Relaxed point defects in WO3 (P-1)

Each is one defect in a periodic cell, named by the atoms that it adds and removes. Nearby atoms may have rearranged, and its site needn't be the most stable one. Unless it was free, the lattice is the bulk crystal's, which may come from another functional.

One interstitial Cl atom (ClO48W16, charge +2, atomic moments summing to 0.9 μB), loosely relaxed in r2SCAN:
65
Lattice="7.2555 -7.5415 -0.0012 -7.4664 -7.5079 0.0279 7.2525 -0.1609 -7.7466" pbc="T T T"
O 5.078 -11.217 -7.701
O 1.446 -7.454 -7.675
O 8.837 -7.479 -7.676
O 5.174 -3.689 -7.683
O 5.603 -13.264 -6.179
W 9.017 -11.3 -6.062
W 12.699 -7.506 -6.086
O 5.747 -5.913 -6.115
W 9.116 -3.719 -6.059
O 1.94 -9.464 -5.979
O 9.3 -9.509 -5.975
W 5.253 -7.838 -6.049
O 3.492 -7.355 -5.994
O 10.875 -7.375 -5.962
O 7.18 -3.544 -6.001
O 7.105 -11.102 -5.947
O 8.685 -5.709 -5.67
O 3.572 -4.251 -5.738
W 5.484 -4.22 -5.653
O 3.429 -11.746 -5.65
W 5.307 -11.423 -5.555
O -0.221 -7.987 -5.58
O 7.15 -8.021 -5.641
W 8.912 -7.475 -5.581
O 1.349 -5.709 -5.646
O 4.944 -9.582 -5.491
W 1.575 -7.491 -5.545
O 5.004 -2.011 -5.328
Cl 3.892 -2.009 -4.206
O 1.436 -11.115 -3.935
O 5.199 -7.41 -3.925
O -2.08 -7.242 -3.906
O 5.585 -4.283 -3.899
O 1.574 -3.631 -3.918
O 5.47 -11.726 -3.845
O 1.848 -7.669 -3.821
O 9.143 -7.651 -3.843
O -1.76 -9.46 -2.276
W 1.611 -11.113 -2.182
O 5.631 -9.517 -2.225
W -1.903 -7.657 -2.195
W 5.443 -7.739 -2.213
W 1.698 -3.611 -2.153
O 3.498 -11.049 -2.14
O 7.217 -7.291 -2.083
O 3.597 -3.548 -2.107
O 1.884 -13.131 -2.042
O -0.131 -7.271 -2.036
O 2.008 -5.636 -2.045
O 1.513 -1.852 -1.855
O -0.203 -11.561 -1.779
O 1.397 -9.369 -1.832
O -3.812 -7.797 -1.764
O -0.101 -4.068 -1.763
W -2.064 -11.493 -1.654
O 3.566 -7.857 -1.727
W 1.796 -7.373 -1.679
W -5.598 -7.331 -1.676
W -1.974 -3.936 -1.653
O -2.228 -5.708 -1.586
O 5.14 -5.747 -1.623
O 1.818 -11.351 -0.052
O -1.81 -7.914 -0.021
O 5.586 -7.866 -0.002
O 1.934 -3.829 -0.049

One interstitial S atom (O48SW16), loosely relaxed in r2SCAN:
65
Lattice="7.2555 -7.5415 -0.0012 -7.4664 -7.5079 0.0279 7.2525 -0.1609 -7.7466" pbc="T T T"
O 4.933 -11.445 -7.673
O 1.388 -7.484 -7.67
O 8.711 -7.507 -7.697
O 4.915 -3.993 -7.7
S 6.899 -2.104 -7.3
O 7.073 -3.387 -6.21
W 8.978 -11.258 -6.058
O 7.111 -11.159 -6.129
O 10.868 -7.472 -6.081
O 3.544 -7.367 -6.062
W 5.6 -0.498 -6.084
W 1.745 -11.264 -5.978
W 5.41 -7.877 -6.046
O 5.557 -13.393 -5.851
O 9.264 -9.501 -5.915
O 5.69 -5.83 -5.926
O 1.935 -9.473 -5.832
O 5.057 -9.606 -5.707
O 1.428 -5.678 -5.679
O 8.731 -5.664 -5.717
W 5.385 -11.656 -5.583
O 7.217 -7.938 -5.568
W 9.114 -7.465 -5.587
O 3.438 -11.697 -5.51
W 1.746 -7.446 -5.515
W 5.292 -4.129 -5.517
O 4.967 -2.132 -5.511
O 3.477 -4.248 -5.434
O -0.122 -7.804 -5.331
O 1.259 -11.184 -3.913
O -2.256 -7.578 -3.934
O 5.125 -7.555 -3.922
O 1.399 -3.648 -3.909
O 5.59 -11.572 -3.839
O 2.046 -7.596 -3.794
O 9.323 -7.592 -3.845
O 5.712 -4.133 -3.814
O 3.462 -11.099 -2.267
W 1.579 -11.143 -2.168
W -1.929 -7.73 -2.218
W 5.416 -7.715 -2.191
O -0.131 -7.328 -2.239
O 7.223 -7.349 -2.185
W 1.691 -3.61 -2.176
O 3.571 -3.541 -2.221
O -1.764 -9.523 -2.092
O 5.527 -9.505 -2.054
O 1.859 -13.144 -2.002
O 1.956 -5.608 -1.997
O 1.397 -9.382 -1.862
O 5.092 -5.726 -1.856
O 1.512 -1.84 -1.895
O -2.223 -5.752 -1.837
W -5.593 -7.363 -1.667
W 1.754 -7.372 -1.683
W -2.01 -3.977 -1.679
W 5.375 -3.971 -1.696
O -0.202 -11.577 -1.613
O -3.808 -7.811 -1.647
O 3.527 -7.817 -1.635
O -0.123 -4.03 -1.644
O 5.608 -7.463 -0.088
O 1.983 -11.304 -0.039
O -1.655 -7.74 -0.05
O 2.043 -3.748 -0.014

One interstitial S atom (O48SW16, charge +2), loosely relaxed in r2SCAN:
65
Lattice="7.2555 -7.5415 -0.0012 -7.4664 -7.5079 0.0279 7.2525 -0.1609 -7.7466" pbc="T T T"
O 12.876 -8.048 -7.735
O 8.76 -7.82 -7.651
O 1.386 -7.662 -7.654
O 4.706 -3.752 -7.605
S 10.709 -10.356 -7.536
O 7.237 -3.606 -6.159
O 5.505 -13.344 -6.075
O 7.196 -11.199 -6.095
W 1.787 -11.185 -5.998
W 5.275 -7.864 -6.038
O 10.838 -7.506 -6.034
O 3.505 -7.403 -6.027
O 5.667 -5.826 -6.049
W 5.384 -0.365 -5.992
W 5.463 -11.576 -5.942
O 8.811 -5.67 -5.947
O 1.491 -5.648 -5.877
O 1.908 -9.427 -5.693
W 1.992 -3.682 -5.72
O 5.099 -9.604 -5.595
W 5.613 -4.121 -5.56
O 3.472 -11.648 -5.544
O -0.195 -7.823 -5.492
O 7.15 -7.813 -5.518
W 1.605 -7.41 -5.522
W 8.942 -7.406 -5.537
O 5.191 -2.104 -5.538
O 9.127 -9.474 -5.448
O 3.641 -4.266 -5.22
O 1.276 -11.393 -3.952
O 5.625 -11.71 -3.916
O 5.142 -7.489 -3.886
O -2.229 -7.405 -3.884
O 1.897 -7.372 -3.792
O 9.249 -7.34 -3.81
O 5.853 -4.21 -3.79
O 1.453 -3.915 -3.811
O 3.482 -11.13 -2.3
W 5.262 -11.567 -2.188
W 1.497 -11.187 -2.225
O -1.743 -9.522 -2.233
O 5.578 -9.548 -2.157
W -1.957 -7.753 -2.173
W 5.408 -7.762 -2.173
O 3.605 -3.604 -2.245
O 1.436 -9.404 -2.062
O -0.147 -7.301 -2.093
O 7.216 -7.315 -2.103
W 1.603 -3.634 -2.034
O 1.509 -1.857 -2.045
O 1.885 -13.116 -1.778
W 5.328 -3.998 -1.849
O -3.819 -7.829 -1.687
O 3.545 -7.81 -1.697
O -2.223 -5.719 -1.727
O 5.152 -5.749 -1.689
O 1.936 -5.618 -1.702
O -0.172 -11.546 -1.575
W 1.722 -7.4 -1.638
W -5.623 -7.349 -1.637
O -0.153 -3.984 -1.554
O 2.129 -3.527 -0.061
O -2.247 -11.096 0.001
O 2.138 -11.1 -0.024
O -1.742 -7.854 -0.029

One interstitial S atom (O48SW16, charge +4), loosely relaxed in r2SCAN:
65
Lattice="7.2555 -7.5415 -0.0012 -7.4664 -7.5079 0.0279 7.2525 -0.1609 -7.7466" pbc="T T T"
O 5.083 -11.454 -7.662
O 8.766 -7.298 -7.706
O 9.198 -4.15 -7.698
O 5.19 -3.933 -7.672
S 8.053 -13.202 -7.403
O 1.964 -9.487 -6.087
O 9.32 -9.471 -6.137
O 7.138 -11.093 -5.962
W 12.614 -7.854 -6.035
W 5.243 -7.83 -6.023
O 3.454 -7.274 -5.977
O 10.823 -7.314 -6.005
O 7.229 -3.592 -5.963
O 1.262 -5.701 -5.857
W 9.082 -3.867 -5.879
O 5.536 -13.336 -5.795
W 8.93 -7.489 -5.832
O 5.662 -5.83 -5.828
O 4.974 -9.568 -5.722
O -0.153 -7.901 -5.661
O 5.104 -2.048 -5.742
O 3.402 -11.682 -5.568
W 9.006 -11.116 -5.576
O 7.183 -7.948 -5.634
W 1.67 -7.78 -5.554
O 3.488 -4.184 -5.632
W 5.42 -4.084 -5.574
W 5.349 -11.581 -5.544
O 8.708 -5.716 -5.468
O 1.443 -10.89 -3.911
O 9.262 -7.917 -3.941
O -2.184 -7.588 -3.891
O 5.166 -7.6 -3.895
O 5.47 -11.515 -3.796
O 1.865 -7.807 -3.822
O 5.529 -4.008 -3.828
O 1.56 -3.445 -3.827
O 1.906 -13.152 -2.431
W 1.713 -14.884 -2.192
W 5.446 -7.752 -2.168
W -1.925 -7.739 -2.159
O 2.014 -5.62 -2.174
W 1.58 -11.059 -2.137
O -0.123 -7.298 -2.133
O 7.255 -7.319 -2.134
O 3.563 -3.507 -2.06
O 3.446 -11.056 -2.023
O -1.738 -9.505 -2.006
O 5.611 -9.52 -2.013
O -0.188 -11.636 -1.823
W 1.771 -7.318 -1.788
O 5.116 -5.756 -1.8
O -2.231 -5.735 -1.789
O -0.066 -4.07 -1.769
W 1.714 -3.552 -1.79
O -3.847 -7.812 -1.689
O 3.513 -7.835 -1.707
W -1.998 -3.974 -1.669
W 5.378 -3.995 -1.691
O 1.363 -9.381 -1.633
O 1.482 -1.83 -1.58
O 1.728 -11.848 -0.04
O -1.773 -7.673 -0.01
O 5.578 -7.676 -0.029
O -5.776 -6.829 -0.038

One interstitial S atom (O48SW16, charge +1, atomic moments summing to 0.7 μB), loosely relaxed in r2SCAN:
65
Lattice="7.2555 -7.5415 -0.0012 -7.4664 -7.5079 0.0279 7.2525 -0.1609 -7.7466" pbc="T T T"
O 4.952 -11.428 -7.672
O 1.362 -7.481 -7.673
O 8.734 -7.484 -7.694
O 9.312 -3.973 -7.737
O 4.975 -3.872 -7.694
S 6.969 -2.119 -7.22
O 7.111 -3.37 -6.224
W 8.962 -11.253 -6.068
O 7.123 -11.123 -6.136
W 5.372 -7.877 -6.052
O 3.522 -7.381 -6.073
W 5.499 -0.452 -6.059
W 1.792 -11.307 -5.958
O 10.866 -7.424 -6.047
O 5.673 -5.817 -5.971
O 5.57 -13.389 -5.875
O 1.932 -9.505 -5.873
O 9.286 -9.497 -5.933
O 5.064 -9.607 -5.686
O 1.399 -5.681 -5.668
O 8.723 -5.67 -5.672
W 5.4 -11.655 -5.574
O 7.209 -7.926 -5.572
W 9.065 -7.484 -5.571
O 3.483 -11.715 -5.478
W 1.712 -7.446 -5.533
W 5.25 -4.131 -5.531
O 4.933 -2.125 -5.546
O -0.151 -7.847 -5.404
O 3.462 -4.291 -5.427
O 1.275 -11.166 -3.923
O -2.259 -7.538 -3.917
O 5.121 -7.536 -3.942
O 1.409 -3.616 -3.911
O 5.617 -11.615 -3.831
O 2.002 -7.619 -3.815
O 9.305 -7.639 -3.837
O 5.701 -4.124 -3.839
O 3.475 -11.105 -2.267
W 1.596 -11.134 -2.175
W -1.929 -7.729 -2.202
W 5.414 -7.71 -2.215
O -0.136 -7.325 -2.222
O 7.215 -7.343 -2.186
W 1.712 -3.608 -2.182
O 3.582 -3.551 -2.213
O -1.769 -9.519 -2.108
O 5.556 -9.506 -2.073
O 1.856 -13.147 -2.024
O 1.953 -5.61 -2.031
O 1.406 -9.382 -1.851
O 1.527 -1.849 -1.855
O -2.213 -5.739 -1.761
O 5.118 -5.731 -1.84
W -2.072 -11.478 -1.663
O 3.527 -7.812 -1.678
W -5.595 -7.358 -1.67
W 1.754 -7.366 -1.684
W -1.987 -3.966 -1.684
O -0.191 -11.567 -1.628
O -3.813 -7.796 -1.638
O -0.108 -4.017 -1.628
O 5.545 -7.544 -0.08
O 1.984 -11.318 -0.041
O -1.666 -7.775 -0.047

One interstitial S atom (O48SW16, charge +3, atomic moments summing to 0.8 μB), loosely relaxed in r2SCAN:
65
Lattice="7.2555 -7.5415 -0.0012 -7.4664 -7.5079 0.0279 7.2525 -0.1609 -7.7466" pbc="T T T"
O 8.835 -7.747 -7.658
O 9.347 -3.802 -7.7
O 1.444 -7.682 -7.645
O 5.549 -13.33 -6.117
O 7.188 -11.145 -6.147
W 5.28 -7.863 -6.052
O 5.641 -5.806 -6.065
O 7.232 -3.605 -6.113
W 5.443 -11.572 -5.985
W 12.648 -7.897 -6.024
O 3.496 -7.384 -6.003
O 10.858 -7.434 -5.996
W 1.763 -11.238 -5.803
O 1.411 -5.662 -5.835
O 8.773 -5.7 -5.814
O 1.927 -9.479 -5.654
O 5.062 -9.603 -5.633
O 9.242 -9.525 -5.557
O -0.186 -7.868 -5.552
O 7.168 -7.884 -5.591
W 5.571 -4.096 -5.606
O 5.166 -2.09 -5.585
O 3.477 -11.693 -5.512
W 8.963 -7.462 -5.532
W 1.612 -7.436 -5.539
O 3.564 -4.166 -5.4
W 1.8 -3.754 -5.441
O 5.655 -11.699 -3.968
O 1.252 -11.391 -3.87
O 5.203 -7.461 -3.924
O -2.168 -7.423 -3.908
O 9.216 -7.47 -3.789
O 1.866 -7.426 -3.801
O 5.769 -4.198 -3.833
O 1.369 -3.891 -3.722
O 3.493 -11.102 -2.372
W 5.237 -11.565 -2.244
O -1.725 -9.533 -2.24
O 5.632 -9.535 -2.224
W -1.926 -7.756 -2.193
W 5.45 -7.756 -2.21
O 3.559 -3.564 -2.242
W 1.465 -11.193 -2.113
O -0.131 -7.303 -2.068
O 7.238 -7.273 -2.079
O 1.425 -9.41 -1.985
W 5.263 -3.979 -1.89
O 1.477 -1.876 -1.894
O 3.565 -7.816 -1.764
O -2.232 -5.719 -1.802
O 1.965 -5.613 -1.76
O 1.928 -13.104 -1.744
O -3.808 -7.837 -1.73
W 1.755 -7.4 -1.657
O 5.125 -5.729 -1.737
W 1.579 -3.635 -1.745
W -5.592 -7.343 -1.634
O -0.192 -11.558 -1.539
O -0.166 -4.011 -1.507
O -2.3 -11.098 -0.018
O 2.302 -11.009 0.015
S 3.567 -10.113 -0.001
O 5.593 -7.869 -0.025
O -1.771 -7.831 -0.047
O -2.448 -3.526 -0.008

One interstitial Ni atom (NiO48W16, charge +2, atomic moments summing to 1.9 μB), loosely relaxed in r2SCAN:
65
Lattice="7.2555 -7.5415 -0.0012 -7.4664 -7.5079 0.0279 7.2525 -0.1609 -7.7466" pbc="T T T"
O 4.933 -11.37 -7.66
O 9.288 -11.417 -7.703
O 1.372 -7.533 -7.679
O 8.731 -7.464 -7.714
Ni 10.825 -10.195 -7.068
O 7.067 -11.083 -6.115
W 12.648 -7.753 -6.078
O 3.474 -7.327 -6.074
O 10.85 -7.311 -6.085
W 8.997 -3.969 -6.061
O 7.19 -3.54 -6.119
O 9.346 -9.472 -5.992
W 5.256 -7.827 -6.049
O 5.563 -13.312 -5.914
W 8.791 -11.54 -5.935
O 1.943 -9.551 -5.892
O 5.67 -5.809 -5.937
O 5.06 -2.02 -5.805
O 4.993 -9.568 -5.666
O 1.353 -5.743 -5.715
O 8.723 -5.736 -5.699
W 5.201 -11.569 -5.57
O -0.195 -7.925 -5.551
O 7.163 -7.93 -5.561
W 1.647 -7.788 -5.576
W 8.978 -7.686 -5.574
O 3.569 -4.073 -5.591
O 3.4 -11.717 -5.473
W 5.454 -4.09 -5.543
O 1.464 -3.634 -3.953
O 1.303 -11.189 -3.889
O -2.246 -7.526 -3.917
O 5.095 -7.492 -3.935
O 5.577 -11.573 -3.838
O 1.928 -7.711 -3.846
O 9.272 -7.705 -3.845
O 5.722 -4.086 -3.821
O 3.498 -11.067 -2.251
W 1.668 -11.133 -2.167
O 5.619 -9.505 -2.15
W -1.951 -7.741 -2.196
W 5.412 -7.722 -2.221
O -0.14 -7.318 -2.184
O 7.225 -7.322 -2.204
W 1.811 -3.611 -2.183
O 3.615 -3.539 -2.239
O -1.742 -9.52 -2.096
O 1.995 -5.633 -2.089
O 1.881 -13.149 -1.974
O 1.406 -9.391 -1.817
O -2.204 -5.725 -1.776
O 5.136 -5.736 -1.768
W -1.876 -3.972 -1.77
O 1.514 -1.887 -1.843
O 3.542 -7.864 -1.651
O -3.819 -7.818 -1.681
W -5.62 -7.358 -1.677
W 1.735 -7.373 -1.705
O -0.066 -4.072 -1.662
O -0.168 -11.594 -1.56
W -1.985 -11.49 -1.624
O 5.659 -7.699 -0.062
O -1.724 -7.746 -0.031
O 2.038 -3.88 -0.044
O -2.23 -3.584 -0.027

One interstitial Ni atom (NiO48W16, charge +4), loosely relaxed in r2SCAN:
65
Lattice="7.2555 -7.5415 -0.0012 -7.4664 -7.5079 0.0279 7.2525 -0.1609 -7.7466" pbc="T T T"
O 9.161 -11.523 -7.712
O 8.74 -7.356 -7.694
O 5.005 -11.26 -7.626
O 5.143 -3.906 -7.596
O 3.532 -7.374 -6.163
W 5.271 -7.92 -6.096
O 10.863 -7.332 -6.119
O 5.531 -13.387 -5.977
W 8.856 -11.27 -6.01
O 7.061 -11.208 -5.995
O 1.95 -9.475 -6.041
O 9.125 -9.431 -5.994
W 12.792 -7.764 -6.036
O 5.803 -5.882 -5.963
W 8.993 -3.707 -6.045
O 7.205 -3.515 -6.046
O -0.169 -7.946 -5.564
W 9.151 -7.554 -5.553
W 1.694 -7.492 -5.576
O 1.442 -5.722 -5.612
W 5.3 -3.908 -5.637
O 3.378 -11.813 -5.502
W 5.171 -11.614 -5.497
O 5.015 -9.616 -5.545
O 3.528 -4.147 -5.476
O 5.127 -2.045 -5.548
O 7.115 -7.85 -5.291
O 8.456 -5.767 -5.317
Ni 6.696 -6.265 -4.4
O 5.902 -4.538 -3.971
O 1.443 -11.013 -3.87
O 9.473 -7.788 -3.861
O 1.94 -7.724 -3.874
O -2.271 -7.449 -3.934
O 5.164 -7.195 -3.905
O 1.505 -3.553 -3.891
O 5.486 -11.696 -3.776
O 7.224 -7.104 -2.583
O -1.8 -9.543 -2.275
W -1.994 -7.782 -2.227
O -0.158 -7.342 -2.192
W 1.793 -3.566 -2.156
O 3.643 -3.59 -2.192
O 1.907 -13.125 -2.103
W 1.69 -11.079 -2.134
O 3.55 -11.054 -2.089
O 5.639 -9.467 -2.135
W 5.376 -7.726 -2.066
O 1.941 -5.626 -2.124
O 3.579 -7.782 -1.822
O 1.509 -1.821 -1.812
W 1.642 -14.855 -1.73
O -0.164 -11.51 -1.66
O 1.477 -9.341 -1.722
W 1.644 -7.325 -1.69
O -2.171 -5.772 -1.658
O -0.08 -4.027 -1.689
W -2.001 -11.496 -1.564
O -3.812 -7.776 -1.622
W -1.897 -4.032 -1.641
O 5.211 -5.744 -1.527
O 5.716 -7.833 -0.052
O -1.633 -7.958 -0.037
O -5.967 -7.237 -0.015
O 1.984 -3.918 -0.005

One interstitial Ni atom (NiO48W16), loosely relaxed in r2SCAN:
65
Lattice="7.2555 -7.5415 -0.0012 -7.4664 -7.5079 0.0279 7.2525 -0.1609 -7.7466" pbc="T T T"
O 4.879 -11.401 -7.72
O 4.986 -3.872 -7.67
O 1.375 -7.286 -7.648
O 7.235 -3.677 -6.155
O 7.116 -11.279 -6.129
W 8.953 -11.258 -6.053
O 1.861 -9.481 -6.071
O 9.214 -9.485 -6.075
W 5.362 -7.807 -6.06
W 12.704 -7.817 -6.066
O 10.85 -7.451 -6.094
O 3.516 -7.447 -6.069
W 9.123 -3.795 -6.109
O 5.458 -13.346 -5.91
O 5.598 -5.82 -5.926
O 5.131 -9.593 -5.702
O 5.215 -2.06 -5.691
O 7.207 -7.886 -5.573
O 8.821 -5.702 -5.569
W 5.486 -4.023 -5.586
O 3.42 -11.617 -5.47
W 5.293 -11.568 -5.543
O -0.166 -7.823 -5.55
W 1.694 -7.591 -5.522
W 9.042 -7.506 -5.534
O 1.624 -5.686 -5.272
O 3.518 -4.102 -5.333
O 1.313 -11.038 -3.891
O 5.119 -7.557 -3.916
O -2.278 -7.526 -3.904
Ni 2.848 -5.051 -3.865
O 5.784 -4.063 -3.854
O 1.224 -3.32 -3.852
O 5.585 -11.59 -3.812
O 1.945 -7.917 -3.811
O 9.318 -7.759 -3.82
O 3.579 -3.736 -2.448
O 1.975 -5.677 -2.346
W 1.55 -11.177 -2.164
O 3.472 -11.057 -2.201
W -1.97 -7.702 -2.185
W 5.415 -7.732 -2.19
O 7.252 -7.377 -2.19
O -0.144 -7.35 -2.207
O 1.844 -13.133 -2.12
O -1.854 -9.513 -2.075
O 5.6 -9.539 -2.068
W 1.581 -3.582 -2.135
O 5.185 -5.777 -1.803
O -2.222 -5.721 -1.779
O 1.408 -9.397 -1.664
O 3.554 -7.807 -1.665
W 1.721 -7.479 -1.704
W 5.358 -3.964 -1.718
W -2.057 -3.927 -1.663
O -0.209 -11.538 -1.624
O -3.819 -7.741 -1.608
W -5.624 -7.34 -1.631
O -0.101 -4.058 -1.584
O 1.599 -1.856 -1.629
O -1.661 -7.72 -0.05
O 5.694 -7.749 -0.053
O 2.123 -3.96 -0.076
O 1.991 -11.472 0.009
O 1.491 -7.171 0.005

One interstitial Ni atom (NiO48W16, charge +1, atomic moments summing to 1 μB), loosely relaxed in r2SCAN:
65
Lattice="7.2555 -7.5415 -0.0012 -7.4664 -7.5079 0.0279 7.2525 -0.1609 -7.7466" pbc="T T T"
O 4.929 -11.37 -7.67
O 9.278 -11.426 -7.727
O 1.365 -7.525 -7.686
O 8.726 -7.467 -7.722
Ni 10.839 -10.167 -7.034
O 7.065 -11.125 -6.114
W 5.305 -7.8 -6.058
W 12.689 -7.714 -6.081
O 3.486 -7.399 -6.082
O 10.849 -7.375 -6.092
W 9.035 -3.93 -6.076
O 7.184 -3.61 -6.13
W 8.809 -11.508 -5.957
O 9.328 -9.494 -5.994
O 5.525 -13.303 -5.917
O 1.908 -9.551 -5.9
O 5.648 -5.813 -5.92
O 5.065 -2.031 -5.812
O 4.987 -9.578 -5.669
O 8.718 -5.751 -5.69
O 1.37 -5.739 -5.716
W 5.195 -11.517 -5.557
O 7.17 -7.986 -5.57
W 1.66 -7.741 -5.568
W 8.998 -7.631 -5.563
O 3.555 -4.105 -5.59
O 3.388 -11.746 -5.478
O -0.195 -7.942 -5.537
W 5.458 -4.059 -5.539
O 1.303 -11.194 -3.885
O -2.253 -7.528 -3.909
O 5.099 -7.507 -3.925
O 1.449 -3.639 -3.941
O 5.564 -11.571 -3.821
O 1.938 -7.702 -3.835
O 9.286 -7.7 -3.83
O 5.723 -4.068 -3.814
W 1.657 -11.134 -2.164
O 3.494 -11.055 -2.247
W -1.95 -7.736 -2.19
W 5.415 -7.721 -2.21
O -0.14 -7.305 -2.196
O 7.227 -7.309 -2.21
W 1.798 -3.61 -2.182
O 3.613 -3.53 -2.245
O -1.735 -9.517 -2.089
O 5.628 -9.504 -2.132
O 2.001 -5.633 -2.089
O 1.891 -13.148 -1.979
O 1.391 -9.389 -1.824
O -2.218 -5.725 -1.776
O 5.121 -5.735 -1.777
W -1.89 -3.969 -1.766
O 1.505 -1.881 -1.844
O -3.818 -7.826 -1.668
W -5.618 -7.358 -1.68
W 1.737 -7.374 -1.708
O -0.074 -4.076 -1.661
O -0.175 -11.601 -1.572
W -2.001 -11.486 -1.633
O 3.543 -7.871 -1.642
O 5.684 -7.683 -0.07
O 2.044 -3.875 -0.066
O -1.698 -7.73 -0.046
O -2.247 -3.589 -0.026

One interstitial Ni atom (NiO48W16, charge +3, atomic moments summing to 0.9 μB), loosely relaxed in r2SCAN:
65
Lattice="7.2555 -7.5415 -0.0012 -7.4664 -7.5079 0.0279 7.2525 -0.1609 -7.7466" pbc="T T T"
O 1.374 -7.536 -7.681
O 8.749 -7.467 -7.718
O 4.934 -11.375 -7.647
O 9.402 -11.327 -7.648
Ni 10.82 -10.259 -6.999
O 7.075 -11.083 -6.122
W 5.256 -7.831 -6.057
W 12.658 -7.721 -6.099
O 3.473 -7.338 -6.075
O 10.86 -7.303 -6.094
W 8.988 -3.966 -6.059
O 7.185 -3.54 -6.129
O 9.438 -9.504 -6
O 5.574 -13.311 -5.913
W 8.773 -11.545 -5.853
O 1.95 -9.567 -5.898
O 5.693 -5.82 -5.927
O 4.97 -2.051 -5.893
O 4.996 -9.576 -5.67
O 1.329 -5.752 -5.733
O 8.721 -5.748 -5.692
W 5.187 -11.561 -5.566
O -0.211 -7.972 -5.578
O 7.19 -7.975 -5.591
W 1.645 -7.802 -5.594
W 8.985 -7.663 -5.584
O 3.396 -11.733 -5.466
O 3.57 -4.127 -5.534
W 5.463 -4.105 -5.529
O 5.118 -7.494 -3.955
O 1.289 -11.184 -3.898
O 1.905 -7.708 -3.867
O 9.27 -7.707 -3.858
O -2.24 -7.564 -3.939
O 1.451 -3.631 -3.945
O 5.574 -11.564 -3.829
O 5.746 -4.075 -3.812
O 3.492 -11.053 -2.263
W 1.664 -11.118 -2.181
W -1.953 -7.749 -2.21
W 5.414 -7.716 -2.237
O -0.149 -7.315 -2.186
O 7.232 -7.32 -2.21
O 3.612 -3.54 -2.218
O -1.739 -9.524 -2.09
O 5.606 -9.498 -2.147
O 1.968 -5.621 -2.099
W 1.818 -3.606 -2.148
O 1.882 -13.129 -1.953
O 1.405 -9.38 -1.833
O -2.21 -5.713 -1.792
O 5.156 -5.725 -1.775
W -1.894 -3.964 -1.782
O 1.52 -1.885 -1.836
O -3.821 -7.808 -1.698
O 3.54 -7.832 -1.692
W 1.73 -7.367 -1.712
W -5.62 -7.341 -1.677
W -1.965 -11.484 -1.609
O -0.092 -4.044 -1.625
O -0.146 -11.581 -1.514
O 5.65 -7.68 -0.078
O -1.735 -7.742 -0.037
O 2.03 -3.892 -0.041
O -2.316 -3.571 -0.004

One interstitial Fe atom (FeO48W16, charge +2, atomic moments summing to 3.9 μB), loosely relaxed in r2SCAN:
65
Lattice="7.2555 -7.5415 -0.0012 -7.4664 -7.5079 0.0279 7.2525 -0.1609 -7.7466" pbc="T T T"
O 8.805 -7.561 -7.66
O 1.434 -7.467 -7.663
O 5.049 -3.752 -7.694
O 7.22 -3.586 -6.154
W 8.909 -11.319 -6.06
O 7.097 -11.107 -6.08
W 9.094 -3.716 -6.067
O 5.546 -13.35 -5.998
W 5.294 -7.875 -6.034
W 12.671 -7.789 -6.041
O 3.504 -7.375 -6.009
O 10.865 -7.378 -6.019
O 5.663 -5.854 -6.031
O 1.929 -9.464 -5.919
O 9.398 -9.529 -5.722
O 1.379 -5.681 -5.68
O 8.729 -5.705 -5.685
W 5.257 -11.598 -5.557
O 5.016 -9.615 -5.621
O 7.185 -7.965 -5.587
O -0.179 -7.924 -5.56
W 8.968 -7.475 -5.552
W 5.474 -4.129 -5.631
O 3.411 -11.727 -5.514
W 1.634 -7.483 -5.534
O 3.543 -4.189 -5.501
O 5.061 -2.022 -5.448
Fe 3.555 -2.547 -4.241
O 1.318 -11.153 -3.925
O 5.179 -7.486 -3.924
O -2.195 -7.392 -3.874
O 5.762 -4.188 -3.893
O 1.457 -3.657 -3.859
O 5.545 -11.681 -3.834
O 9.272 -7.65 -3.813
O 1.898 -7.599 -3.804
O 3.653 -3.414 -2.457
W 1.57 -11.115 -2.185
O 3.461 -11.038 -2.224
O -1.708 -9.473 -2.191
O 5.629 -9.524 -2.169
W -1.896 -7.692 -2.164
W 5.447 -7.737 -2.206
O 7.231 -7.305 -2.121
O -0.116 -7.223 -2.094
W 1.618 -3.634 -2.083
O 1.884 -13.12 -1.994
O 2.056 -5.603 -1.952
O 1.37 -9.363 -1.872
O 1.512 -1.865 -1.815
O -0.216 -11.571 -1.652
O 3.558 -7.858 -1.704
O -3.802 -7.819 -1.699
W 1.788 -7.37 -1.662
W -5.583 -7.333 -1.658
O -2.246 -5.693 -1.66
O 5.105 -5.741 -1.743
O -0.11 -4.052 -1.658
W 5.394 -3.977 -1.715
W -2.054 -3.925 -1.669
O 2.114 -3.781 -0.06
O 1.928 -11.256 -0.034
O -2.336 -11.166 0.016
O 5.624 -7.865 -0.012
O -1.733 -7.828 -0.022
